Relaxed surfaces of Ti4N5H (I4)

Miller indices refer to the conventional cell with roughly a = 6.7 Å, c = 4.2 Å. A slab's termination, or an adsorbate's site, needn't be the most stable one. Unless it was free, the lattice is the bulk crystal's, which may come from another functional.

A (130) slab (5 H, 25 N and 20 Ti atoms), relaxed in r2SCAN:
50
Lattice="4.1326 0 0 2.0663 10.602 0 0 0 23.346" pbc="T T F"
H 5.08 6.369 7.188
N 6.186 10.599 7.274
N 2.063 2.107 7.446
N 1.953 6.355 7.411
N 4.112 4.082 7.478
Ti 2.097 4.291 7.471
N 4.121 8.642 7.474
Ti 2.073 0.005 7.563
Ti 4.122 2.069 7.611
Ti 2.077 8.503 7.56
N 2.063 4.251 9.411
N 1.924 0.008 9.545
Ti 4.134 4.337 9.524
N 2.063 8.412 9.51
Ti 4.134 8.379 9.505
Ti 2.064 2.167 9.63
N 4.126 2.182 9.55
Ti 2.055 6.319 9.603
N 4.122 6.363 9.645
H 2.962 10.586 9.562
Ti 4.13 2.07 11.597
Ti 2.067 8.547 11.617
N 4.128 8.482 11.606
N 4.128 0 11.74
N 2.058 2.054 11.674
H 2.946 4.241 11.673
N 3.971 4.241 11.673
N 2.058 6.428 11.672
Ti 4.13 6.411 11.749
Ti 4.134 10.537 11.729
N 4.122 2.119 13.701
Ti 2.055 2.163 13.743
Ti 2.064 6.315 13.716
N 2.063 0.07 13.836
Ti 4.134 0.103 13.841
Ti 4.134 4.145 13.822
N 4.126 6.299 13.796
N 1.924 8.474 13.801
H 5.029 8.497 13.784
N 2.063 4.23 13.935
Ti 4.122 6.413 15.735
Ti 2.073 8.477 15.783
Ti 4.143 10.581 15.786
N 1.953 2.127 15.935
Ti 2.097 4.191 15.875
N 4.112 4.4 15.868
N 2.063 6.375 15.9
N 2.055 10.442 15.872
N 4.119 8.484 16.072
H 0.947 2.112 16.158

A (001) slab (5 H, 25 N and 20 Ti atoms), relaxed in r2SCAN with the first 20 atoms held:
50
Lattice="6.7053 0 0 0 6.7053 0 0 0 24.1369" pbc="T T F"
N 3.353 3.353 10.442
N 2.089 0.697 10.582
Ti 4.1 1.318 10.588
N 6.008 2.089 10.582
Ti 1.318 2.605 10.588
Ti 5.387 4.1 10.588
N 0.697 4.616 10.582
Ti 2.605 5.387 10.588
N 4.616 6.008 10.582
H 0 0 11.483
N 0 0 12.508
N 4.05 1.263 12.648
N 1.263 2.655 12.648
N 5.442 4.05 12.648
N 2.655 5.442 12.648
Ti 2.034 0.747 12.654
Ti 5.958 2.034 12.654
Ti 0.747 4.671 12.654
Ti 4.671 5.958 12.654
H 3.353 3.353 13.549
H 0 0 7.059
N 0 0 8.089
N 4.051 1.187 8.512
N 1.187 2.654 8.512
N 5.518 4.051 8.512
N 2.654 5.518 8.512
Ti 2.088 0.753 8.634
Ti 5.953 2.088 8.634
Ti 0.753 4.618 8.634
Ti 4.618 5.953 8.634
H 3.353 3.353 9.413
N 3.353 3.353 14.571
Ti 4.076 1.344 14.67
Ti 1.344 2.629 14.67
Ti 5.362 4.076 14.67
Ti 2.629 5.362 14.67
N 2.072 0.711 14.756
N 5.995 2.072 14.756
N 0.711 4.634 14.756
N 4.634 5.995 14.756
H 0 0 15.881
Ti 2.096 0.776 16.672
Ti 5.93 2.096 16.672
Ti 0.776 4.609 16.672
Ti 4.609 5.93 16.672
N 4.05 1.195 16.769
N 1.195 2.656 16.769
N 5.51 4.05 16.769
N 2.656 5.51 16.769
N 0 0 16.918

A (100) slab (8 H, 40 N and 32 Ti atoms), relaxed in r2SCAN:
80
Lattice="6.7053 0 0 0 8.2652 0 0 0 28.1106" pbc="T T F"
H 6.584 2.784 6.678
N 0.225 2.131 7.378
Ti 2.034 2.083 8.12
N 2.184 4.228 8.061
N 2.176 8.243 8.076
Ti 2.296 6.237 8.238
N 4.058 2.106 8.529
N 4.105 6.239 8.63
Ti 4.023 0.11 8.869
Ti 4.006 4.071 8.871
Ti 6.019 2.093 9.064
N 5.983 0.019 9.398
N 5.972 4.173 9.393
Ti 5.859 6.235 9.563
Ti 1.242 0.014 9.894
N 1.263 2.094 9.919
Ti 1.234 4.164 9.887
N 1.245 6.225 9.913
N 3.361 0.213 10.709
H 3.337 1.24 10.739
N 3.351 4.241 10.715
H 3.352 5.27 10.739
N 5.464 2.095 11.431
N 5.427 6.226 11.399
Ti 5.427 0.091 11.507
Ti 5.418 4.081 11.503
N 0.709 0.026 11.944
N 0.703 4.157 11.942
Ti 0.752 2.086 11.976
Ti 0.761 6.218 12.047
Ti 2.601 0.03 12.745
Ti 2.596 4.133 12.75
N 2.659 2.089 12.792
N 2.668 6.22 12.757
Ti 4.67 2.083 13.346
Ti 4.675 6.214 13.315
N 4.631 0.024 13.368
N 4.627 4.155 13.371
N 6.704 6.364 14.039
N 0.002 2.231 14.072
H 0.008 3.256 14.059
H 6.697 7.388 14.052
N 2.078 0.022 14.739
N 2.075 4.156 14.742
Ti 2.031 2.081 14.795
Ti 2.036 6.216 14.765
N 4.046 6.221 15.318
Ti 4.109 0.001 15.361
N 4.038 2.088 15.354
Ti 4.104 4.162 15.366
Ti 5.944 2.085 16.063
Ti 5.953 6.218 16.134
N 6.003 0.024 16.169
N 5.997 4.159 16.166
Ti 1.278 4.224 16.604
Ti 1.288 8.214 16.608
N 1.279 2.093 16.712
N 1.241 6.228 16.679
N 3.354 0.109 17.395
H 3.353 1.137 17.371
N 3.344 4.345 17.402
H 3.368 5.372 17.371
Ti 5.471 0.031 18.224
N 5.46 2.093 18.198
Ti 5.463 4.147 18.217
N 5.443 6.227 18.192
Ti 0.846 2.102 18.547
N 0.733 0.04 18.717
N 0.722 4.152 18.713
Ti 0.686 6.225 19.047
Ti 2.683 4.242 19.242
Ti 2.699 8.204 19.24
N 2.6 2.106 19.48
N 2.647 6.239 19.582
Ti 4.409 2.104 19.872
N 4.522 0.095 20.049
N 4.529 4.11 20.034
Ti 4.671 6.216 19.991
N 6.48 6.264 20.733
H 0.122 6.917 21.433
